Relaxed structures from a DFT study of PF3 adsorbed on Rh(211)

They can include metastable forms and reference structures, such as a clean host or a free molecule. Learned potentials proposed many of the starting structures, and made any amorphous part.

A slab (F3PRh72), relaxed in rev-vdW-DF2 with the first 36 atoms held:
76
Lattice="10.4379 0 0 -2.0876 10.227 0 0 0 25" pbc="T T F"
Rh 9.394 0.852 6
Rh 7.307 2.557 6
Rh 5.219 4.261 6
Rh 3.131 5.966 6
Rh 1.044 7.67 6
Rh -1.044 9.375 6
Rh 3.479 0 6.778
Rh 1.392 1.704 6.778
Rh -0.696 3.409 6.778
Rh 7.654 5.114 6.778
Rh 5.567 6.818 6.778
Rh 3.479 8.523 6.778
Rh 5.915 0.852 7.556
Rh 3.827 2.557 7.556
Rh 1.74 4.261 7.556
Rh -0.348 5.966 7.556
Rh 8.002 7.67 7.556
Rh 5.915 9.375 7.556
Rh 0 0 8.334
Rh 8.35 1.704 8.334
Rh 6.263 3.409 8.334
Rh 4.175 5.114 8.334
Rh 2.088 6.818 8.334
Rh 0 8.523 8.334
Rh 2.436 0.852 9.112
Rh 0.348 2.557 9.112
Rh 8.698 4.261 9.112
Rh 6.611 5.966 9.112
Rh 4.523 7.67 9.112
Rh 2.436 9.375 9.112
Rh 6.959 0 9.89
Rh 4.871 1.704 9.89
Rh 2.783 3.409 9.89
Rh 0.696 5.114 9.89
Rh -1.392 6.818 9.89
Rh 6.959 8.523 9.89
Rh 9.383 0.838 10.661
Rh 7.295 2.542 10.655
Rh 5.207 4.248 10.657
Rh 3.121 5.951 10.657
Rh 1.031 7.655 10.655
Rh -1.056 9.36 10.662
Rh 1.377 1.686 11.391
Rh 9.721 3.388 11.396
Rh 7.631 5.093 11.4
Rh 5.549 6.797 11.401
Rh 3.463 8.495 11.399
Rh 1.375 10.202 11.396
Rh 5.923 0.844 12.185
Rh 3.826 2.555 12.177
Rh 1.739 4.259 12.177
Rh -0.359 5.972 12.187
Rh 7.992 7.674 12.192
Rh 5.918 9.369 12.187
Rh 0.005 0.006 13.034
Rh 8.354 1.702 13.038
Rh 6.262 3.401 13.037
Rh 4.175 5.113 13.043
Rh 2.08 6.815 13.036
Rh -0.003 8.526 13.037
Rh 2.428 0.845 13.692
Rh 0.343 2.547 13.693
Rh 8.691 4.249 13.694
Rh 6.605 5.94 13.698
Rh 4.499 7.66 13.697
Rh 2.425 9.364 13.694
Rh 4.833 1.662 14.411
Rh 2.749 3.365 14.418
Rh 0.664 5.066 14.411
Rh 9.022 6.765 14.419
Rh 4.823 10.19 14.42
Rh 6.932 8.487 14.482
P 6.968 8.656 16.62
F 7.364 10.04 17.27
F 7.956 7.745 17.46
F 5.667 8.375 17.471

A slab (F3PRh72), relaxed in rev-vdW-DF2 with the first 36 atoms held:
76
Lattice="10.4379 0 0 -2.0876 10.227 0 0 0 25" pbc="T T F"
Rh 9.394 0.852 6
Rh 7.307 2.557 6
Rh 5.219 4.261 6
Rh 3.131 5.966 6
Rh 1.044 7.67 6
Rh -1.044 9.375 6
Rh 3.479 0 6.778
Rh 1.392 1.704 6.778
Rh -0.696 3.409 6.778
Rh 7.654 5.114 6.778
Rh 5.567 6.818 6.778
Rh 3.479 8.523 6.778
Rh 5.915 0.852 7.556
Rh 3.827 2.557 7.556
Rh 1.74 4.261 7.556
Rh -0.348 5.966 7.556
Rh 8.002 7.67 7.556
Rh 5.915 9.375 7.556
Rh 0 0 8.334
Rh 8.35 1.704 8.334
Rh 6.263 3.409 8.334
Rh 4.175 5.114 8.334
Rh 2.088 6.818 8.334
Rh 0 8.523 8.334
Rh 2.436 0.852 9.112
Rh 0.348 2.557 9.112
Rh 8.698 4.261 9.112
Rh 6.611 5.966 9.112
Rh 4.523 7.67 9.112
Rh 2.436 9.375 9.112
Rh 6.959 0 9.89
Rh 4.871 1.704 9.89
Rh 2.783 3.409 9.89
Rh 0.696 5.114 9.89
Rh -1.392 6.818 9.89
Rh 6.959 8.523 9.89
Rh 9.382 0.838 10.661
Rh 7.294 2.542 10.661
Rh 5.207 4.246 10.655
Rh 3.119 5.953 10.657
Rh 1.033 7.656 10.657
Rh -1.056 9.36 10.655
Rh 1.375 1.68 11.396
Rh 9.727 3.39 11.391
Rh 7.633 5.093 11.396
Rh 5.543 6.797 11.399
Rh 3.462 8.501 11.401
Rh 1.376 10.2 11.4
Rh 5.92 0.843 12.191
Rh 3.836 2.547 12.186
Rh 1.738 4.26 12.177
Rh -0.349 5.964 12.177
Rh 7.993 7.676 12.185
Rh 5.908 9.377 12.187
Rh 10.435 0.003 13.038
Rh 8.355 1.711 13.033
Rh 6.266 3.407 13.037
Rh 4.174 5.106 13.036
Rh 2.087 6.818 13.043
Rh -0.007 8.52 13.037
Rh 2.425 0.842 13.694
Rh 0.34 2.55 13.692
Rh 8.693 4.253 13.692
Rh 6.602 5.954 13.694
Rh 4.518 7.645 13.697
Rh 2.412 9.364 13.698
Rh 4.824 1.669 14.419
Rh 2.744 3.368 14.411
Rh 0.66 5.071 14.418
Rh 9.012 6.772 14.411
Rh 6.932 8.469 14.42
Rh 4.842 10.194 14.481
P 7.1 0.058 16.618
F 8.293 0.879 17.246
F 5.931 0.701 17.473
F 5.179 8.965 17.472

A slab (F3PRh72), relaxed in rev-vdW-DF2 with the first 36 atoms held:
76
Lattice="10.4379 0 0 -2.0876 10.227 0 0 0 25" pbc="T T F"
Rh 9.394 0.852 6
Rh 7.307 2.557 6
Rh 5.219 4.261 6
Rh 3.131 5.966 6
Rh 1.044 7.67 6
Rh -1.044 9.375 6
Rh 3.479 0 6.778
Rh 1.392 1.704 6.778
Rh -0.696 3.409 6.778
Rh 7.654 5.114 6.778
Rh 5.567 6.818 6.778
Rh 3.479 8.523 6.778
Rh 5.915 0.852 7.556
Rh 3.827 2.557 7.556
Rh 1.74 4.261 7.556
Rh -0.348 5.966 7.556
Rh 8.002 7.67 7.556
Rh 5.915 9.375 7.556
Rh 0 0 8.334
Rh 8.35 1.704 8.334
Rh 6.263 3.409 8.334
Rh 4.175 5.114 8.334
Rh 2.088 6.818 8.334
Rh 0 8.523 8.334
Rh 2.436 0.852 9.112
Rh 0.348 2.557 9.112
Rh 8.698 4.261 9.112
Rh 6.611 5.966 9.112
Rh 4.523 7.67 9.112
Rh 2.436 9.375 9.112
Rh 6.959 0 9.89
Rh 4.871 1.704 9.89
Rh 2.783 3.409 9.89
Rh 0.696 5.114 9.89
Rh -1.392 6.818 9.89
Rh 6.959 8.523 9.89
Rh 9.383 0.838 10.661
Rh 7.295 2.542 10.655
Rh 5.207 4.248 10.657
Rh 3.121 5.952 10.657
Rh 1.031 7.655 10.655
Rh -1.056 9.36 10.661
Rh 1.377 1.686 11.391
Rh 9.721 3.388 11.396
Rh 7.631 5.093 11.4
Rh 5.549 6.797 11.401
Rh 3.463 8.495 11.399
Rh 1.375 10.202 11.396
Rh 5.923 0.844 12.185
Rh 3.826 2.555 12.177
Rh 1.738 4.259 12.177
Rh -0.359 5.972 12.187
Rh 7.992 7.674 12.192
Rh 5.918 9.369 12.187
Rh 0.005 0.006 13.034
Rh 8.354 1.702 13.038
Rh 6.262 3.401 13.037
Rh 4.175 5.113 13.043
Rh 2.08 6.815 13.036
Rh -0.003 8.526 13.037
Rh 2.428 0.846 13.692
Rh 0.344 2.548 13.692
Rh 8.691 4.249 13.694
Rh 6.605 5.941 13.698
Rh 4.499 7.66 13.697
Rh 2.426 9.364 13.694
Rh 4.833 1.662 14.411
Rh 2.749 3.366 14.418
Rh 0.664 5.067 14.411
Rh 9.021 6.765 14.419
Rh 4.823 10.19 14.42
Rh 6.932 8.488 14.482
P 6.979 8.67 16.619
F 7.495 10.02 17.253
F 7.878 7.683 17.471
F 5.656 8.517 17.471

A slab (F3PRh72), relaxed in rev-vdW-DF2 with the first 36 atoms held:
76
Lattice="10.4379 0 0 -2.0876 10.227 0 0 0 25" pbc="T T F"
Rh 9.394 0.852 6
Rh 7.307 2.557 6
Rh 5.219 4.261 6
Rh 3.131 5.966 6
Rh 1.044 7.67 6
Rh -1.044 9.375 6
Rh 3.479 0 6.778
Rh 1.392 1.704 6.778
Rh -0.696 3.409 6.778
Rh 7.654 5.114 6.778
Rh 5.567 6.818 6.778
Rh 3.479 8.523 6.778
Rh 5.915 0.852 7.556
Rh 3.827 2.557 7.556
Rh 1.74 4.261 7.556
Rh -0.348 5.966 7.556
Rh 8.002 7.67 7.556
Rh 5.915 9.375 7.556
Rh 0 0 8.334
Rh 8.35 1.704 8.334
Rh 6.263 3.409 8.334
Rh 4.175 5.114 8.334
Rh 2.088 6.818 8.334
Rh 0 8.523 8.334
Rh 2.436 0.852 9.112
Rh 0.348 2.557 9.112
Rh 8.698 4.261 9.112
Rh 6.611 5.966 9.112
Rh 4.523 7.67 9.112
Rh 2.436 9.375 9.112
Rh 6.959 0 9.89
Rh 4.871 1.704 9.89
Rh 2.783 3.409 9.89
Rh 0.696 5.114 9.89
Rh -1.392 6.818 9.89
Rh 6.959 8.523 9.89
Rh 9.382 0.837 10.662
Rh 7.294 2.541 10.655
Rh 5.207 4.248 10.657
Rh 3.121 5.952 10.657
Rh 1.032 7.655 10.655
Rh -1.056 9.361 10.661
Rh 1.376 1.686 11.391
Rh 9.721 3.388 11.396
Rh 7.631 5.093 11.399
Rh 5.55 6.797 11.401
Rh 3.464 8.495 11.4
Rh 1.375 10.202 11.396
Rh 5.923 0.843 12.187
Rh 3.826 2.555 12.177
Rh 1.739 4.259 12.177
Rh -0.358 5.972 12.185
Rh 7.996 7.672 12.187
Rh 5.921 9.365 12.192
Rh 0.005 0.006 13.034
Rh 8.354 1.703 13.037
Rh 6.261 3.401 13.036
Rh 4.175 5.113 13.043
Rh 2.08 6.815 13.037
Rh -0.003 8.525 13.038
Rh 2.427 0.846 13.693
Rh 0.343 2.548 13.692
Rh 8.69 4.25 13.694
Rh 6.606 5.94 13.697
Rh 4.499 7.659 13.698
Rh 2.425 9.365 13.694
Rh 4.831 1.664 14.411
Rh 2.748 3.367 14.418
Rh 0.662 5.068 14.411
Rh 9.019 6.764 14.42
Rh 4.824 10.192 14.419
Rh 6.929 8.49 14.482
P 7.097 8.559 16.619
F 8.357 9.258 17.262
F 7.125 7.226 17.468
F 5.989 9.312 17.467

A slab (F3PRh72), relaxed in rev-vdW-DF2 with the first 36 atoms held:
76
Lattice="10.4379 0 0 -2.0876 10.227 0 0 0 25" pbc="T T F"
Rh 9.394 0.852 6
Rh 7.307 2.557 6
Rh 5.219 4.261 6
Rh 3.131 5.966 6
Rh 1.044 7.67 6
Rh -1.044 9.375 6
Rh 3.479 0 6.778
Rh 1.392 1.704 6.778
Rh -0.696 3.409 6.778
Rh 7.654 5.114 6.778
Rh 5.567 6.818 6.778
Rh 3.479 8.523 6.778
Rh 5.915 0.852 7.556
Rh 3.827 2.557 7.556
Rh 1.74 4.261 7.556
Rh -0.348 5.966 7.556
Rh 8.002 7.67 7.556
Rh 5.915 9.375 7.556
Rh 0 0 8.334
Rh 8.35 1.704 8.334
Rh 6.263 3.409 8.334
Rh 4.175 5.114 8.334
Rh 2.088 6.818 8.334
Rh 0 8.523 8.334
Rh 2.436 0.852 9.112
Rh 0.348 2.557 9.112
Rh 8.698 4.261 9.112
Rh 6.611 5.966 9.112
Rh 4.523 7.67 9.112
Rh 2.436 9.375 9.112
Rh 6.959 0 9.89
Rh 4.871 1.704 9.89
Rh 2.783 3.409 9.89
Rh 0.696 5.114 9.89
Rh -1.392 6.818 9.89
Rh 6.959 8.523 9.89
Rh 9.382 0.839 10.657
Rh 7.296 2.542 10.657
Rh 5.206 4.246 10.654
Rh 3.119 5.95 10.662
Rh 1.032 7.656 10.661
Rh -1.056 9.36 10.654
Rh 1.368 1.684 11.4
Rh 9.725 3.388 11.401
Rh 7.639 5.086 11.399
Rh 5.551 6.793 11.396
Rh 3.464 8.504 11.391
Rh 1.371 10.206 11.396
Rh 5.914 0.85 12.177
Rh 3.817 2.563 12.187
Rh 1.729 4.265 12.192
Rh -0.345 5.96 12.187
Rh 8.01 7.662 12.184
Rh 5.913 9.373 12.177
Rh 8.35 1.704 13.043
Rh 6.255 3.406 13.036
Rh 4.173 5.117 13.037
Rh 2.093 6.824 13.034
Rh 0.003 8.52 13.038
Rh 8.349 10.219 13.037
Rh 2.428 0.84 13.694
Rh 0.342 2.531 13.699
Rh 8.674 4.251 13.697
Rh 6.601 5.955 13.694
Rh 4.516 7.664 13.692
Rh 2.431 9.365 13.692
Rh 4.839 1.657 14.411
Rh 2.759 3.356 14.419
Rh 8.998 6.781 14.42
Rh 6.921 8.48 14.411
Rh 4.837 10.183 14.418
Rh 0.67 5.078 14.482
P 0.696 5.247 16.62
F 1.017 6.646 17.277
F 1.731 4.386 17.457
F -0.589 4.892 17.469
